Computed properties of RbK5As2 (P3m1)

The starting structure is a guess, made by putting other elements into another crystal's structure, and relaxing or resizing it with learned potentials.

Structure relaxed by PBEsol in the program VASP. Also run on that structure: the hybrid HSE06 (VASP). Relaxed separately: the machine-learned potential MACE-MPA-0.

Computing times, on virtual CPUs of a shared Intel Xeon server
Method | k-points | One run
PBEsol (VASP) | 7×7×4 | 2.4 min on 1 CPU
r2SCAN (VASP) | 7×7×4 | 2.8 min on 2 CPUs
HSE06 (VASP) | 4×4×2 | 2.5 min on 16 CPUs
r2SCAN0 (VASP) | 3×3×2 | 3.2 min on 16 CPUs
MACE-MPA-0 | n/a | under 1 s on 1 CPU
One run is the wall time to compute the 8-atom cell from scratch, at fixed geometry with those k-points, plus any analysis of its bands, orbitals and charges, which differs between methods. Semilocal runs correct the energies, forces and stresses of r2SCAN0 (VASP) for a coarse k-mesh, and a single run's time leaves them out.

data_RbK5As2
_symmetry_space_group_name_H-M 'P3m1'
_symmetry_Int_Tables_number 156
_cell_length_a 5.78
_cell_length_b 5.78
_cell_length_c 10.336
_cell_angle_alpha 90
_cell_angle_beta 90
_cell_angle_gamma 120
loop_
_atom_site_label
_atom_site_fract_x
_atom_site_fract_y
_atom_site_fract_z
K1 0 0 0.3374
K2 0.3333 0.6667 0.4939
K3 0.3333 0.6667 0.834
K4 0.6667 0.3333 0.1724
K5 0.6667 0.3333 0.6597
As1 0 0 0.6612
As2 0.3333 0.6667 0.1679
Rb1 0 0 0.9984

Property | PBEsol | HSE06 | MACE-MPA-0
Band gap (eV) | 0.09 | 0.66 | n/a
Formation energy (eV/atom) | −0.314 | n/a | −0.320
Volume per atom (Å³) | 37.38 | n/a | 38.72
Bulk modulus (GPa) | 14 | n/a | 15
Shear modulus (GPa) | 7 | n/a | 8

r2SCAN0 typically makes a semiconductor's gap 0.7 eV too wide. The hybrid r2SCAN0 in the program VASP disagrees on the band gap, giving 1.45 eV. Local-orbital LDA in the program SIESTA disagrees on the formation energy, giving −0.462 eV/atom.

At 0 K, PBEsol finds no imaginary vibration at the zone centre.